Relaxed structures from a DFT study of an adlayer of CO on Si-terminated NiSi2(111)

They can include metastable forms and reference structures, such as a clean host or a free molecule. Learned potentials proposed many of the starting structures, and made any amorphous part.

A slab (C14Ni36O14Si72), relaxed in rev-vdW-DF2 with the first 54 atoms held:
136
Lattice="11.5344 0 0 -5.7672 9.9891 0 0 0 27.5" pbc="T T F"
Si 0 2.22 6
Si 3.845 2.22 6
Si 7.69 2.22 6
Si -1.922 5.55 6
Si 1.922 5.55 6
Si 5.767 5.55 6
Si -3.845 8.879 6
Si 0 8.879 6
Si 3.845 8.879 6
Ni 1.922 1.11 6.785
Ni 5.767 1.11 6.785
Ni 9.612 1.11 6.785
Ni 0 4.44 6.785
Ni 3.845 4.44 6.785
Ni 7.69 4.44 6.785
Ni -1.922 7.769 6.785
Ni 1.922 7.769 6.785
Ni 5.767 7.769 6.785
Si 0 0 7.57
Si 3.845 0 7.57
Si 7.69 0 7.57
Si -1.922 3.33 7.57
Si 1.922 3.33 7.57
Si 5.767 3.33 7.57
Si -3.845 6.659 7.57
Si 0 6.659 7.57
Si 3.845 6.659 7.57
Si 1.922 1.11 9.139
Si 5.767 1.11 9.139
Si 9.612 1.11 9.139
Si 0 4.44 9.139
Si 3.845 4.44 9.139
Si 7.69 4.44 9.139
Si -1.922 7.769 9.139
Si 1.922 7.769 9.139
Si 5.767 7.769 9.139
Ni 0 0 9.924
Ni 3.845 0 9.924
Ni 7.69 0 9.924
Ni -1.922 3.33 9.924
Ni 1.922 3.33 9.924
Ni 5.767 3.33 9.924
Ni -3.845 6.659 9.924
Ni 0 6.659 9.924
Ni 3.845 6.659 9.924
Si 0 2.22 10.709
Si 3.845 2.22 10.709
Si 7.69 2.22 10.709
Si -1.922 5.55 10.709
Si 1.922 5.55 10.709
Si 5.767 5.55 10.709
Si -3.845 8.879 10.709
Si 0 8.879 10.709
Si 3.845 8.879 10.709
Si 9.602 3.249 12.25
Si -3.8 6.669 12.246
Si 3.897 0.031 12.285
Si 1.926 3.349 12.291
Si 5.815 3.329 12.271
Si 0.004 6.667 12.282
Si 3.879 6.667 12.282
Si 1.896 9.976 12.312
Si 5.787 9.951 12.294
Ni -0.002 2.176 13.045
Ni 3.875 2.277 12.992
Ni -1.928 5.442 12.958
Ni 1.951 5.595 13.042
Ni 5.842 5.551 13.048
Ni -3.756 8.877 13.106
Ni 3.827 8.862 13.093
Ni 7.679 2.21 13.212
Ni -0.03 8.854 13.211
Si 0.027 4.431 13.739
Si 1.977 1.155 13.796
Si 3.88 4.482 13.821
Si 5.808 7.779 13.778
Si 9.616 1.088 13.924
Si 7.73 4.443 13.905
Si -1.918 7.643 13.877
Si 5.707 1.157 13.977
Si 1.915 7.751 14.001
Si -1.928 5.639 15.325
Si -0.07 2.248 15.377
Si 3.821 2.333 15.359
Si 1.953 5.536 15.434
Si 5.886 5.58 15.402
Si 3.879 8.868 15.436
Si -3.697 8.97 15.464
Si 7.746 2.361 15.591
Si -0.081 9.005 15.559
Ni -0.019 4.503 16.008
Ni 1.901 1.248 16.086
Ni 3.937 4.505 16.133
Ni 5.785 7.775 16.054
Ni 9.645 1.059 16.521
Ni 5.699 1.392 16.459
Ni 1.937 7.692 16.541
Ni 7.842 4.673 16.614
Si 7.609 0.02 16.725
Si 0.184 0.007 16.873
Si 3.965 6.654 16.894
Si -3.737 7.016 16.936
Si -1.751 3.408 17.048
Si 5.822 3.584 16.981
Si -0.079 6.565 17.042
Ni -1.756 8.215 17.076
Si 3.727 0.482 17.199
Si 1.32 3.161 17.305
C 3.089 3.738 17.686
C 6.487 0.736 18.12
C 6.373 7.601 18.055
C 9.458 0.701 18.292
C 1.951 8.024 18.31
C 8.047 5.078 18.351
C 6.272 9.015 18.548
O 3.584 3.361 18.767
C 0.124 6.025 18.83
C 4.439 6.447 18.772
C -1.849 8.079 18.834
C -1.162 3.249 18.934
C 5.497 3.591 18.899
C 0.389 2.951 18.987
O 5.804 6.686 18.96
C 3.451 0.868 19.067
O 6.357 0.731 19.298
O 9.369 0.496 19.422
O 8.159 5.279 19.482
O 1.935 8.206 19.451
O 3.767 5.995 19.656
O -5.35 9.358 19.705
O -1.83 3.24 19.934
O 0.926 2.731 20.047
O 5.882 3.467 19.977
O 0.244 5.839 19.959
O -1.94 7.967 19.979
O 3.227 0.859 20.184

A slab (C15Ni36O15Si72), relaxed in rev-vdW-DF2 with the first 54 atoms held:
138
Lattice="11.5344 0 0 -5.7672 9.9891 0 0 0 27.5" pbc="T T F"
Si 0 2.22 6
Si 3.845 2.22 6
Si 7.69 2.22 6
Si -1.922 5.55 6
Si 1.922 5.55 6
Si 5.767 5.55 6
Si -3.845 8.879 6
Si 0 8.879 6
Si 3.845 8.879 6
Ni 1.922 1.11 6.785
Ni 5.767 1.11 6.785
Ni 9.612 1.11 6.785
Ni 0 4.44 6.785
Ni 3.845 4.44 6.785
Ni 7.69 4.44 6.785
Ni -1.922 7.769 6.785
Ni 1.922 7.769 6.785
Ni 5.767 7.769 6.785
Si 0 0 7.57
Si 3.845 0 7.57
Si 7.69 0 7.57
Si -1.922 3.33 7.57
Si 1.922 3.33 7.57
Si 5.767 3.33 7.57
Si -3.845 6.659 7.57
Si 0 6.659 7.57
Si 3.845 6.659 7.57
Si 1.922 1.11 9.139
Si 5.767 1.11 9.139
Si 9.612 1.11 9.139
Si 0 4.44 9.139
Si 3.845 4.44 9.139
Si 7.69 4.44 9.139
Si -1.922 7.769 9.139
Si 1.922 7.769 9.139
Si 5.767 7.769 9.139
Ni 0 0 9.924
Ni 3.845 0 9.924
Ni 7.69 0 9.924
Ni -1.922 3.33 9.924
Ni 1.922 3.33 9.924
Ni 5.767 3.33 9.924
Ni -3.845 6.659 9.924
Ni 0 6.659 9.924
Ni 3.845 6.659 9.924
Si 0 2.22 10.709
Si 3.845 2.22 10.709
Si 7.69 2.22 10.709
Si -1.922 5.55 10.709
Si 1.922 5.55 10.709
Si 5.767 5.55 10.709
Si -3.845 8.879 10.709
Si 0 8.879 10.709
Si 3.845 8.879 10.709
Si -1.889 3.282 12.275
Si 1.908 3.279 12.299
Si 5.744 3.345 12.252
Si -3.797 6.602 12.284
Si 0.034 6.641 12.269
Si 3.869 6.649 12.293
Si -5.711 9.959 12.28
Si -1.917 9.986 12.273
Si 1.972 9.98 12.251
Ni 7.634 2.226 12.964
Ni -3.803 8.801 13.048
Ni 0.025 8.9 12.992
Ni 3.856 2.202 13.11
Ni -1.843 5.5 13.067
Ni 1.933 5.504 13.061
Ni 5.8 5.548 13.136
Ni 3.906 8.882 13.143
Ni -0.012 2.157 13.214
Si 1.93 7.773 13.733
Si 9.545 1.104 13.819
Si 7.757 4.389 13.81
Si -1.859 7.741 13.827
Si 1.961 1.011 13.917
Si 5.807 1.112 13.851
Si 0.031 4.388 13.938
Si 3.863 4.427 13.881
Si 5.83 7.753 13.932
Si 7.916 2.053 15.326
Si 0.037 8.984 15.315
Si 3.97 2.197 15.442
Si 5.883 5.418 15.444
Si -1.807 5.549 15.423
Si 1.935 5.588 15.377
Si -3.801 8.757 15.427
Si 4.041 8.868 15.53
Si -0.006 2.029 15.598
Ni 1.832 7.807 15.992
Ni 7.976 4.213 16.112
Ni -1.805 7.85 16.158
Ni 2.146 0.934 16.36
Ni 5.964 1.156 16.395
Ni 3.864 4.501 16.431
Ni 0.034 4.444 16.469
Si 1.971 3.248 16.601
Ni 5.939 7.507 16.644
Si 3.756 6.769 16.827
Si 5.887 3.376 16.891
Si 0.031 6.728 16.901
Si 2.206 9.917 16.948
Si -1.667 9.953 16.957
Ni 10.086 0.75 17.077
Si 9.694 3.048 17.11
Si 7.722 6.2 17.101
Si -5.256 9.716 17.324
C -2.712 7.528 17.802
C 2.006 1.994 18.005
C 1.881 8.388 18.022
C 6.704 1.002 18.127
C 3.739 4.321 18.242
C 0.515 4.462 18.212
C 7.753 4.705 18.219
C 5.73 7.124 18.39
C 2.842 7.362 18.459
C 6.563 3.975 18.645
C 9.761 0.515 18.813
C 0.021 7.239 18.797
O -2.874 8.118 18.874
O 0.762 8.44 18.864
C -1.746 9.825 18.9
C -1.965 3.524 19.021
O 8.802 4.686 19.144
O 1.897 1.878 19.186
O 6.684 1.168 19.286
O 0.833 4.471 19.319
C -4.859 9.626 19.268
O 3.686 4.133 19.372
O 2.779 6.785 19.53
O 5.625 6.871 19.512
O -0.613 6.848 19.726
O 6.268 3.686 19.781
O 9.522 0.25 19.907
O 4.131 0.276 19.954
O -1.413 3.03 19.959
O -4.991 9.469 20.389

A slab (C15Ni36O15Si72), relaxed in rev-vdW-DF2 with the first 54 atoms held:
138
Lattice="11.5344 0 0 -5.7672 9.9891 0 0 0 27.5" pbc="T T F"
Si 0 2.22 6
Si 3.845 2.22 6
Si 7.69 2.22 6
Si -1.922 5.55 6
Si 1.922 5.55 6
Si 5.767 5.55 6
Si -3.845 8.879 6
Si 0 8.879 6
Si 3.845 8.879 6
Ni 1.922 1.11 6.785
Ni 5.767 1.11 6.785
Ni 9.612 1.11 6.785
Ni 0 4.44 6.785
Ni 3.845 4.44 6.785
Ni 7.69 4.44 6.785
Ni -1.922 7.769 6.785
Ni 1.922 7.769 6.785
Ni 5.767 7.769 6.785
Si 0 0 7.57
Si 3.845 0 7.57
Si 7.69 0 7.57
Si -1.922 3.33 7.57
Si 1.922 3.33 7.57
Si 5.767 3.33 7.57
Si -3.845 6.659 7.57
Si 0 6.659 7.57
Si 3.845 6.659 7.57
Si 1.922 1.11 9.139
Si 5.767 1.11 9.139
Si 9.612 1.11 9.139
Si 0 4.44 9.139
Si 3.845 4.44 9.139
Si 7.69 4.44 9.139
Si -1.922 7.769 9.139
Si 1.922 7.769 9.139
Si 5.767 7.769 9.139
Ni 0 0 9.924
Ni 3.845 0 9.924
Ni 7.69 0 9.924
Ni -1.922 3.33 9.924
Ni 1.922 3.33 9.924
Ni 5.767 3.33 9.924
Ni -3.845 6.659 9.924
Ni 0 6.659 9.924
Ni 3.845 6.659 9.924
Si 0 2.22 10.709
Si 3.845 2.22 10.709
Si 7.69 2.22 10.709
Si -1.922 5.55 10.709
Si 1.922 5.55 10.709
Si 5.767 5.55 10.709
Si -3.845 8.879 10.709
Si 0 8.879 10.709
Si 3.845 8.879 10.709
Si 5.757 3.268 12.238
Si 1.951 3.343 12.289
Si -1.887 3.377 12.259
Si 3.867 6.649 12.309
Si 7.647 6.632 12.264
Si -0.009 6.687 12.295
Si 2.017 9.943 12.282
Si -5.745 9.953 12.298
Si -1.883 9.954 12.272
Ni 7.743 2.201 12.932
Ni 0.041 2.224 12.995
Ni -3.801 8.822 13.004
Ni 3.834 2.167 13.102
Ni 5.769 5.452 13.056
Ni -1.966 5.601 13.132
Ni 1.91 5.583 13.053
Ni 0.09 8.917 13.09
Ni 3.945 8.832 13.256
Si 1.886 1.022 13.826
Si 9.64 1.148 13.794
Si -0.017 4.449 13.774
Si 7.671 4.413 13.841
Si 5.802 1.142 13.877
Si 3.794 4.402 13.857
Si -1.889 7.824 13.894
Si 1.975 7.785 14.021
Si 5.808 7.649 14.123
Si 7.564 2.4 15.237
Si -0.058 2.293 15.313
Si 5.689 5.452 15.423
Si 1.883 5.639 15.424
Si -3.894 8.651 15.426
Si -0.053 8.872 15.422
Si 3.746 1.996 15.488
Si -2.279 5.59 15.511
Si 3.818 9.075 15.581
Ni 1.717 0.865 16.089
Ni 9.462 1.527 16.061
Ni -0.089 4.562 16.086
Ni 3.678 4.335 16.215
Si 5.747 3.099 16.593
Si -0.571 6.883 16.601
Ni 2.071 7.829 16.551
Si 1.726 3.215 16.744
Si 7.587 0.188 16.795
Ni 5.313 0.699 16.808
Si 9.433 3.627 16.995
Ni 7.439 4.992 16.99
Ni -2.849 7.334 17.07
Si 11.077 0.3 17.256
Si 3.578 6.249 17.316
Si -2.426 9.66 17.294
Si 6.479 7.026 17.556
Ni 4.573 8.184 17.616
C 0.12 5.493 17.762
C 4.56 3.814 17.916
C 1.098 0.902 18.116
C 9.738 1.265 18.149
C 1.356 8.056 18.217
C 8.4 0.786 18.478
C 1.509 2.291 18.453
C 5.321 1.04 18.574
C 7.241 4.395 18.658
C -2.231 7.017 18.728
O 0.672 5.334 18.802
C -1.638 3.447 18.909
O 10.26 2.136 19.114
O 4.384 3.906 19.087
O 1.387 0.004 19.168
C 3.085 5.873 19.23
C -3.013 9.716 19.186
O 1.009 8.217 19.304
C 4.289 8.621 19.349
O 7.837 0.971 19.541
O 1.931 2.639 19.536
C 6.572 6.908 19.483
O 5.185 1.364 19.664
O 7.087 3.977 19.72
O -1.593 4.248 19.794
O -1.831 6.88 19.792
O -2.452 9.43 20.199
O 2.962 6.033 20.35
O 4.203 8.857 20.468
O 6.555 6.934 20.627
